Relaxed structures from a DFT study of these cases:
- the reaction Hf* + 4 F* + 3 HCl(g) → Hf vacancy + HfFCl3(g) + 3 HF(g) at a top Hf atom (originally bonded to 5 F and 1 O) on amorphous HfO2 with 6.7 F per nm²
- the reaction HfCl2* + F* + SiCl4(g) → HfCl3* + SiFCl3(g) at a top Hf atom (originally bonded to 5 F and 1 O) on amorphous HfO2 with 6.7 F per nm²
- the reaction Hf* + 4 F* + 3 SiCl4(g) → Hf vacancy + HfFCl3(g) + 3 SiFCl3(g) at a top Hf atom (originally bonded to 5 F and 1 O) on amorphous HfO2 with 6.7 F per nm²
- the reaction HfCl3* + F* → Hf vacancy + HfFCl3(g) at a top Hf atom (originally bonded to 5 F and 1 O) on amorphous HfO2 with 6.7 F per nm²
- the reaction Hf* + 4 F* → Hf vacancy + HfF4(g) at a top Hf atom (originally bonded to 5 F and 1 O) on amorphous HfO2 with 6.7 F per nm²
- the reaction HfCl2* + F* + HCl(g) → HfCl3* + HF(g) at a top Hf atom (originally bonded to 5 F and 1 O) on amorphous HfO2 with 6.7 F per nm²
- a top Hf atom (originally bonded to 5 F and 1 O) carrying 2 Cl (the surface has 2 F fewer) on amorphous HfO2 with 6.7 F per nm²
- a top Hf atom (originally bonded to 5 F and 1 O) carrying 3 Cl (the surface has 3 F fewer) on amorphous HfO2 with 6.7 F per nm²

They can include metastable forms and reference structures, such as a clean host or a free molecule. Learned potentials proposed many of the starting structures, and made any amorphous part.

A slab (Cl3F5H6Hf28O55), relaxed in r2SCAN+rVV10 with the first 49 atoms held:
97
Lattice="11.0452 0 0 -0.3012 10.8186 0 0 0 32.5" pbc="T T F"
H 3.936 6.808 6
O 4.147 7.473 6.655
H 0.503 1.544 7.021
H 2.618 3.776 7.005
O 1.034 0.885 7.479
O 1.971 3.436 7.627
H 6.892 8.544 7.691
O 1.544 9.102 7.869
O 9.528 8.735 8.066
Hf 3.057 7.979 8.209
H 4.377 10.627 8.22
O 2.018 6.307 8.3
O 4.565 9.685 8.312
O 6.901 8.257 8.61
Hf -0.088 9.996 8.559
O 10.165 4.413 8.75
Hf 2.333 1.742 8.914
O 4.261 1.958 8.916
Hf 1.026 4.792 8.981
H 6.879 6.044 8.958
O 9.872 0.572 9.287
O 6.962 5.309 9.578
O 7.571 2.533 9.751
Hf 8.725 8.243 9.782
O 1.72 0.124 9.932
Hf 5.617 9.168 10.042
O 1.548 3.061 10.13
Hf 8.717 4.309 10.109
O 3.958 7.954 10.117
Hf 5.618 2.347 10.356
O 9.403 6.454 10.389
O 10.53 9.066 10.431
O 5.564 0.263 10.567
Hf 8.797 1.012 10.78
O 7.66 9.826 10.836
O 0.983 5.385 10.872
O 5.046 4.194 10.951
O 6.887 7.56 10.973
O 9.74 2.813 11.216
Hf 6.206 5.764 11.69
O 1.466 8.172 11.661
Hf 0.733 10.249 11.7
Hf -0.152 6.857 11.828
Hf 0.517 3.438 11.92
O 7.726 4.499 11.956
O 4.279 2.079 12.061
O 6.846 1.814 12.203
Hf 3.387 7.977 12.179
O 5.192 9.052 12.168
O 9.951 0.196 12.264
O 0.984 1.504 12.353
O 4.178 6.139 12.362
Hf 5.183 0.323 12.645
O 10.287 5.043 12.603
O 2.768 10.187 12.581
Hf 7.39 8.688 12.743
Hf 4.036 3.948 12.811
O 9.404 8.125 12.817
O 2.056 4.115 13.213
O 6.864 6.831 13.39
O 6.721 10.454 13.503
Hf 7.396 3.185 13.6
O 5.769 4.365 13.635
O 0.409 9.912 13.725
O 0.407 6.853 13.925
Hf 10.738 1.068 13.998
O -0.054 3.15 14.23
O 2.963 8.08 14.24
O 8.802 1.781 14.342
O 4.446 0.115 14.533
O 3.782 2.761 14.64
Hf 10.272 5.144 14.59
Hf 2.22 10.098 14.749
O 8.277 4.745 14.787
Hf 10.131 8.622 14.772
O 6.408 1.874 14.932
O 7.832 8.667 14.936
O 1.534 1.195 15.04
Hf 1.877 3.321 15.142
Hf 7.796 0.222 15.176
Hf 7.495 6.62 15.276
O 9.51 10.517 15.35
Hf 1.892 6.849 15.417
O 3.25 5.203 15.557
O 9.499 6.835 15.597
F 5.446 6.731 15.68
O 0.794 5.03 15.833
O 0.921 8.63 15.837
Hf 4.684 1.555 15.913
F 3.067 10.773 16.611
F 6.417 0.176 16.713
F 5.414 3.489 16.736
Hf 4.591 5.332 16.994
Cl 2.745 2.708 17.466
Cl 3.149 7.402 17.559
Cl 7.089 5.88 17.688
F 4.249 4.996 18.827

A slab (Cl3F5H6Hf28O55), relaxed in r2SCAN+rVV10 with the first 49 atoms held:
97
Lattice="11.0452 0 0 -0.3012 10.8186 0 0 0 32.5" pbc="T T F"
H 3.936 6.808 6
O 4.147 7.473 6.655
H 0.503 1.544 7.021
H 2.618 3.776 7.005
O 1.034 0.885 7.479
O 1.971 3.436 7.627
H 6.892 8.544 7.691
O 1.544 9.102 7.869
O 9.528 8.735 8.066
Hf 3.057 7.979 8.209
H 4.377 10.627 8.22
O 2.018 6.307 8.3
O 4.565 9.685 8.312
O 6.901 8.257 8.61
Hf -0.088 9.996 8.559
O 10.165 4.413 8.75
Hf 2.333 1.742 8.914
O 4.261 1.958 8.916
Hf 1.026 4.792 8.981
H 6.879 6.044 8.958
O 9.872 0.572 9.287
O 6.962 5.309 9.578
O 7.571 2.533 9.751
Hf 8.725 8.243 9.782
O 1.72 0.124 9.932
Hf 5.617 9.168 10.042
O 1.548 3.061 10.13
Hf 8.717 4.309 10.109
O 3.958 7.954 10.117
Hf 5.618 2.347 10.356
O 9.403 6.454 10.389
O 10.53 9.066 10.431
O 5.564 0.263 10.567
Hf 8.797 1.012 10.78
O 7.66 9.826 10.836
O 0.983 5.385 10.872
O 5.046 4.194 10.951
O 6.887 7.56 10.973
O 9.74 2.813 11.216
Hf 6.206 5.764 11.69
O 1.466 8.172 11.661
Hf 0.733 10.249 11.7
Hf -0.152 6.857 11.828
Hf 0.517 3.438 11.92
O 7.726 4.499 11.956
O 4.279 2.079 12.061
O 6.846 1.814 12.203
Hf 3.387 7.977 12.179
O 5.192 9.052 12.168
O 9.949 0.182 12.266
O 0.981 1.496 12.358
O 4.185 6.137 12.355
Hf 5.171 0.319 12.646
O 10.294 5.048 12.595
O 2.765 10.197 12.577
Hf 7.394 8.707 12.741
Hf 4.054 3.961 12.84
O 9.402 8.113 12.808
O 2.063 4.067 13.183
O 6.81 6.849 13.426
O 6.723 10.465 13.486
Hf 7.421 3.172 13.598
O 5.798 4.353 13.631
O 0.419 9.905 13.734
O 0.376 6.882 13.938
Hf 10.741 1.06 13.999
O -0.07 3.151 14.209
O 2.974 8.103 14.23
O 8.813 1.747 14.339
O 4.471 0.04 14.546
Hf 10.271 5.155 14.574
O 3.795 2.724 14.718
O 8.307 4.728 14.741
Hf 10.131 8.598 14.77
Hf 2.226 10.082 14.755
O 6.435 1.863 14.941
O 7.882 8.704 14.887
O 1.52 1.212 15.071
Hf 1.866 3.295 15.1
Hf 7.834 0.168 15.171
O 3.392 5.267 15.258
Hf 7.427 6.589 15.263
Hf 1.927 6.819 15.405
O 9.552 10.507 15.371
O 9.424 6.821 15.619
O 0.838 5.043 15.758
Hf 4.764 1.495 15.919
O 0.987 8.62 15.854
F 6.411 5.167 16.425
Cl 5.413 7.642 16.438
F 3.35 0.084 16.653
F 6.468 0.145 16.714
Hf 4.404 5.179 16.977
F 5.188 3.202 17.079
F 2.781 6.603 17.278
Cl 2.495 3.303 17.559
Cl 4.723 5.496 19.298

A slab (Cl3F5H6Hf28O55), relaxed in r2SCAN+rVV10 with the first 49 atoms held:
97
Lattice="11.0452 0 0 -0.3012 10.8186 0 0 0 32.5" pbc="T T F"
H 3.936 6.808 6
O 4.147 7.473 6.655
H 0.503 1.544 7.021
H 2.618 3.776 7.005
O 1.034 0.885 7.479
O 1.971 3.436 7.627
H 6.892 8.544 7.691
O 1.544 9.102 7.869
O 9.528 8.735 8.066
Hf 3.057 7.979 8.209
H 4.377 10.627 8.22
O 2.018 6.307 8.3
O 4.565 9.685 8.312
O 6.901 8.257 8.61
Hf -0.088 9.996 8.559
O 10.165 4.413 8.75
Hf 2.333 1.742 8.914
O 4.261 1.958 8.916
Hf 1.026 4.792 8.981
H 6.879 6.044 8.958
O 9.872 0.572 9.287
O 6.962 5.309 9.578
O 7.571 2.533 9.751
Hf 8.725 8.243 9.782
O 1.72 0.124 9.932
Hf 5.617 9.168 10.042
O 1.548 3.061 10.13
Hf 8.717 4.309 10.109
O 3.958 7.954 10.117
Hf 5.618 2.347 10.356
O 9.403 6.454 10.389
O 10.53 9.066 10.431
O 5.564 0.263 10.567
Hf 8.797 1.012 10.78
O 7.66 9.826 10.836
O 0.983 5.385 10.872
O 5.046 4.194 10.951
O 6.887 7.56 10.973
O 9.74 2.813 11.216
Hf 6.206 5.764 11.69
O 1.466 8.172 11.661
Hf 0.733 10.249 11.7
Hf -0.152 6.857 11.828
Hf 0.517 3.438 11.92
O 7.726 4.499 11.956
O 4.279 2.079 12.061
O 6.846 1.814 12.203
Hf 3.387 7.977 12.179
O 5.192 9.052 12.168
O 9.953 0.19 12.264
O 0.981 1.501 12.353
O 4.178 6.139 12.363
Hf 5.173 0.319 12.642
O 10.289 5.041 12.605
O 2.774 10.193 12.581
Hf 7.388 8.692 12.746
Hf 4.038 3.95 12.817
O 9.403 8.125 12.82
O 2.054 4.103 13.197
O 6.857 6.835 13.392
O 6.714 10.457 13.513
Hf 7.399 3.186 13.601
O 5.774 4.369 13.637
O 0.415 9.901 13.729
O 0.406 6.856 13.918
Hf 10.742 1.063 13.997
O -0.05 3.147 14.24
O 2.974 8.087 14.233
O 8.805 1.778 14.333
O 4.458 0.125 14.538
O 3.782 2.734 14.624
Hf 10.282 5.142 14.591
O 8.286 4.748 14.779
Hf 10.134 8.619 14.771
Hf 2.232 10.106 14.751
O 7.843 8.666 14.933
O 1.54 1.182 15.03
O 6.427 1.906 14.98
Hf 1.885 3.317 15.133
Hf 7.8 0.227 15.181
Hf 7.501 6.619 15.272
Hf 1.902 6.854 15.404
O 9.515 10.514 15.352
O 3.264 5.149 15.46
O 9.501 6.833 15.598
F 5.43 6.825 15.684
O 0.812 5.04 15.832
Hf 4.686 1.57 15.919
O 0.948 8.612 15.855
F 3.079 10.757 16.611
F 6.424 0.161 16.713
F 5.308 3.575 16.741
Hf 4.523 5.443 16.931
F 3.17 7.11 17.042
Cl 2.702 2.667 17.453
Cl 7.064 5.855 17.646
Cl 3.999 5.304 19.215

A slab (Cl3F5H6Hf28O55), relaxed in r2SCAN+rVV10 with the first 49 atoms held:
97
Lattice="11.0452 0 0 -0.3012 10.8186 0 0 0 32.5" pbc="T T F"
H 3.936 6.808 6
O 4.147 7.473 6.655
H 0.503 1.544 7.021
H 2.618 3.776 7.005
O 1.034 0.885 7.479
O 1.971 3.436 7.627
H 6.892 8.544 7.691
O 1.544 9.102 7.869
O 9.528 8.735 8.066
Hf 3.057 7.979 8.209
H 4.377 10.627 8.22
O 2.018 6.307 8.3
O 4.565 9.685 8.312
O 6.901 8.257 8.61
Hf -0.088 9.996 8.559
O 10.165 4.413 8.75
Hf 2.333 1.742 8.914
O 4.261 1.958 8.916
Hf 1.026 4.792 8.981
H 6.879 6.044 8.958
O 9.872 0.572 9.287
O 6.962 5.309 9.578
O 7.571 2.533 9.751
Hf 8.725 8.243 9.782
O 1.72 0.124 9.932
Hf 5.617 9.168 10.042
O 1.548 3.061 10.13
Hf 8.717 4.309 10.109
O 3.958 7.954 10.117
Hf 5.618 2.347 10.356
O 9.403 6.454 10.389
O 10.53 9.066 10.431
O 5.564 0.263 10.567
Hf 8.797 1.012 10.78
O 7.66 9.826 10.836
O 0.983 5.385 10.872
O 5.046 4.194 10.951
O 6.887 7.56 10.973
O 9.74 2.813 11.216
Hf 6.206 5.764 11.69
O 1.466 8.172 11.661
Hf 0.733 10.249 11.7
Hf -0.152 6.857 11.828
Hf 0.517 3.438 11.92
O 7.726 4.499 11.956
O 4.279 2.079 12.061
O 6.846 1.814 12.203
Hf 3.387 7.977 12.179
O 5.192 9.052 12.168
O 9.947 0.196 12.266
O 0.981 1.504 12.355
O 4.173 6.145 12.358
Hf 5.174 0.326 12.649
O 10.29 5.043 12.609
O 2.764 10.188 12.586
Hf 7.387 8.692 12.746
Hf 4.027 3.954 12.793
O 9.404 8.126 12.818
O 2.047 4.126 13.224
O 6.871 6.832 13.387
O 6.707 10.454 13.519
Hf 7.381 3.19 13.602
O 5.764 4.387 13.612
O 0.404 9.908 13.729
O 0.411 6.85 13.932
Hf 10.729 1.069 13.999
O -0.049 3.143 14.245
O 2.957 8.075 14.242
O 8.792 1.789 14.342
O 4.427 0.134 14.539
O 3.796 2.779 14.557
Hf 10.282 5.131 14.597
O 8.28 4.741 14.791
Hf 10.114 8.623 14.773
Hf 2.214 10.108 14.754
O 6.391 1.905 14.945
O 7.834 8.655 14.935
O 1.529 1.187 15.037
Hf 7.773 0.25 15.186
Hf 1.908 3.305 15.152
Hf 7.494 6.612 15.271
O 9.492 10.52 15.348
Hf 1.879 6.865 15.423
O 3.253 5.19 15.628
O 9.501 6.828 15.601
F 5.448 6.716 15.663
O 0.811 5.02 15.842
Hf 4.63 1.601 15.909
O 0.914 8.626 15.85
F 3.346 0.006 16.628
F 6.392 0.201 16.714
F 5.331 3.504 16.767
F 2.918 2.607 16.869
Hf 4.567 5.375 17.031
Cl 3.229 7.504 17.522
Cl 7.061 5.888 17.71
Cl 3.853 4.712 19.17
